Relaxed structures: R-3c Ga2O3(0001) on P-3m1 HfS2(0001)

4 cells of Ga2O3(0001) on 7 of HfS2(0001), with [1-210] along [5-4-10]; the film is strained by −3.7% and −3.7% in the plane and +2.9% along its normal. The learned potential PET-MAD placed the film on the substrate, for up to three pairs of terminations. DFT then relaxed up to 6 Å on each side of the interface, with the rest of the substrate held and the rest of the film rigid, and the same atoms of each slab alone.

The strained slab of R-3c Ga2O3(0001) alone (64 Ga and 96 O atoms), relaxed in r2SCAN+rVV10:
160
Lattice="-1.8149 9.4306 0 -7.2596 -6.287 0 0 0 30.24" pbc="T T F"
Ga -6.376 -0.393 6.851
Ga -2.746 2.75 6.851
Ga -7.284 4.322 6.851
Ga -3.654 7.465 6.851
O -5.741 -3.392 7.045
O -7.728 -1.487 7.045
O -4.753 -1.017 7.046
O -2.11 -0.248 7.045
O -6.648 1.324 7.045
O -4.098 1.656 7.045
O -1.124 2.126 7.045
O -8.635 3.228 7.045
O -5.661 3.698 7.045
O -3.018 4.467 7.045
O -5.005 6.371 7.045
O -2.031 6.842 7.045
Ga -7.284 -3.013 8.021
Ga -3.654 0.131 8.021
Ga -8.191 1.702 8.022
Ga -4.561 4.846 8.021
Ga -4.561 -2.489 8.332
Ga -0.931 0.654 8.333
Ga -5.469 2.226 8.333
Ga -1.839 5.37 8.332
O -7.012 -4.482 9.363
O -6.148 -2.043 9.363
O -3.382 -1.339 9.363
O -7.919 0.233 9.363
O -5.062 0.629 9.363
O -2.517 1.1 9.363
O -7.055 2.672 9.363
O -4.289 3.377 9.363
O -1.432 3.773 9.363
O -5.969 5.345 9.363
O -3.425 5.816 9.363
O -2.34 8.488 9.363
Ga -6.376 -0.393 10.268
Ga -2.746 2.75 10.269
Ga -7.284 4.322 10.269
Ga -3.654 7.465 10.268
Ga -7.284 -3.013 10.782
Ga -3.654 0.131 10.782
Ga -8.191 1.702 10.782
Ga -4.561 4.846 10.782
O -5.751 -3.668 11.67
O -7.482 -1.357 11.67
O -4.988 -0.869 11.67
O -2.121 -0.525 11.67
O -6.658 1.047 11.67
O -3.852 1.786 11.67
O -1.358 2.274 11.67
O -8.389 3.358 11.67
O -5.896 3.846 11.67
O -3.028 4.19 11.67
O -4.76 6.501 11.67
O -2.266 6.99 11.67
Ga -4.561 -2.489 12.549
Ga -0.931 0.655 12.549
Ga -5.469 2.227 12.549
Ga -1.839 5.37 12.549
Ga -6.376 -0.393 13.083
Ga -2.746 2.75 13.083
Ga -7.284 4.322 13.083
Ga -3.654 7.465 13.083
O -7.085 -4.673 13.966
O -5.944 -2.009 13.967
O -3.455 -1.529 13.966
O -7.992 0.043 13.966
O -5.191 0.789 13.966
O -2.314 1.134 13.967
O -6.852 2.706 13.967
O -4.363 3.186 13.966
O -1.562 3.932 13.966
O -6.099 5.504 13.966
O -3.222 5.85 13.967
O -2.469 8.648 13.966
Ga -7.283 -3.012 14.851
Ga -3.653 0.132 14.851
Ga -8.191 1.703 14.851
Ga -4.561 4.847 14.851
Ga -4.561 -2.488 15.384
Ga -0.931 0.655 15.384
Ga -5.468 2.227 15.384
Ga -1.838 5.371 15.384
O -5.899 -3.491 16.269
O -7.56 -1.575 16.268
O -4.76 -0.827 16.268
O -2.269 -0.348 16.269
O -6.806 1.224 16.269
O -3.93 1.569 16.268
O -1.13 2.317 16.268
O -8.468 3.14 16.268
O -5.667 3.889 16.268
O -3.176 4.368 16.269
O -4.838 6.284 16.268
O -2.038 7.032 16.268
Ga -6.376 -0.393 17.153
Ga -2.746 2.75 17.153
Ga -7.284 4.322 17.153
Ga -3.654 7.466 17.153
Ga -7.284 -3.013 17.687
Ga -3.654 0.131 17.687
Ga -8.191 1.702 17.687
Ga -4.561 4.846 17.687
O -6.852 -4.629 18.571
O -6.099 -1.831 18.57
O -3.222 -1.485 18.571
O -7.759 0.087 18.571
O -5.27 0.567 18.57
O -2.469 1.313 18.57
O -7.006 2.885 18.57
O -4.129 3.23 18.571
O -1.64 3.71 18.57
O -6.178 5.282 18.57
O -3.377 6.028 18.57
O -2.548 8.425 18.57
Ga -4.561 -2.488 19.457
Ga -0.931 0.656 19.457
Ga -5.469 2.228 19.457
Ga -1.839 5.371 19.457
Ga -6.375 -0.392 19.982
Ga -2.746 2.751 19.982
Ga -7.283 4.323 19.982
Ga -3.653 7.466 19.982
O -5.695 -3.456 20.879
O -7.692 -1.417 20.877
O -4.829 -1.021 20.876
O -2.065 -0.312 20.879
O -6.602 1.26 20.879
O -4.062 1.727 20.877
O -1.2 2.122 20.876
O -8.6 3.298 20.877
O -5.737 3.694 20.876
O -2.973 4.403 20.879
O -4.97 6.442 20.877
O -2.107 6.838 20.876
Ga -7.283 -3.012 21.912
Ga -3.654 0.132 21.912
Ga -8.191 1.704 21.912
Ga -4.561 4.847 21.912
Ga -4.559 -2.486 22.227
Ga -0.929 0.657 22.227
Ga -5.467 2.229 22.227
Ga -1.837 5.372 22.227
O -7.087 -4.482 23.196
O -6.106 -2.106 23.197
O -3.457 -1.338 23.196
O -7.994 0.234 23.196
O -5.024 0.7 23.198
O -2.476 1.037 23.197
O -7.013 2.609 23.197
O -4.364 3.377 23.196
O -1.394 3.843 23.198
O -5.931 5.415 23.198
O -3.383 5.752 23.197
O -2.301 8.559 23.198
Ga -6.373 -0.391 23.422
Ga -2.744 2.752 23.422
Ga -7.281 4.324 23.422
Ga -3.651 7.468 23.422
